Relaxed surfaces of Y2C3 (I-43d)

Miller indices refer to the conventional cell with roughly a = 8.2 Å. A slab's termination, or an adsorbate's site, needn't be the most stable one. Unless it was free, the lattice is the bulk crystal's, which may come from another functional.

A (110) slab (48 C and 32 Y atoms), relaxed in r2SCAN with the first 32 atoms held:
80
Lattice="8.243 0 0 0 11.6574 0 0 0 26.9574" pbc="T T F"
Y 1.648 2.914 11.438
Y 5.769 8.743 11.438
C 4.122 2.656 11.763
C 0 8.484 11.763
Y 6.595 2.33 12.022
Y 4.534 5.245 12.022
Y 2.474 8.159 12.022
Y 0.413 11.074 12.022
C 2.061 5.57 12.28
C 6.182 11.399 12.28
Y 3.709 0 12.605
Y 7.83 5.829 12.605
C 2.061 4.63 13.22
C 6.182 10.459 13.22
C 0.366 1.457 13.479
C 1.695 1.457 13.479
C 4.487 7.286 13.479
C 5.816 7.286 13.479
C 6.182 4.113 13.737
C 2.061 9.942 13.737
Y 3.709 2.914 14.352
Y 7.83 8.743 14.352
C 6.182 3.173 14.677
C 2.061 9.002 14.677
Y 6.595 0.584 14.936
Y 0.413 3.498 14.936
Y 2.474 6.413 14.936
Y 4.534 9.327 14.936
C 4.122 0.259 15.195
C 0 6.087 15.195
Y 1.648 0 15.52
Y 5.769 5.829 15.52
C 5.754 1.73 7.803
C 4.649 1.112 7.879
C 6.358 8.37 8.17
C 2.053 2.628 8.294
C 6.184 9.586 8.535
Y 7.868 2.714 8.597
C 1.953 3.861 8.598
Y 3.925 8.498 8.596
Y 4.423 3.481 9.141
Y 2.575 0.469 9.167
Y 0.36 9.336 9.156
Y 6.639 6.262 9.281
C 4.153 5.921 9.559
C 0.095 11.651 9.595
Y 5.86 11.597 9.693
Y 1.698 5.815 9.816
C 2.515 9.817 10.107
C 6.548 4.002 10.178
C 0.093 1.153 10.285
C 4.456 7.006 10.327
C 7.845 4.337 10.535
C 3.776 10.135 10.541
C 3.806 1.734 10.832
C 7.98 7.558 10.814
C 3.858 1.185 16.143
C 7.928 7.009 16.126
C 3.723 4.406 16.423
C 7.898 10.266 16.416
C 0.335 1.737 16.631
C 4.214 7.59 16.672
C 2.427 4.741 16.779
C 6.637 10.583 16.85
Y 5.82 2.928 17.141
Y 1.739 8.803 17.264
C 0.032 2.822 17.399
C 4.217 8.749 17.363
Y 2.518 2.481 17.676
Y 0.302 5.262 17.816
Y 6.696 8.274 17.79
Y 4.481 11.064 17.801
Y 8.047 0.245 18.361
C 6.074 4.882 18.359
Y 3.747 6.029 18.361
C 2.062 10.814 18.422
C 6.174 6.115 18.663
C 2.237 0.373 18.788
C 0.528 7.631 19.079
C 1.632 7.013 19.155
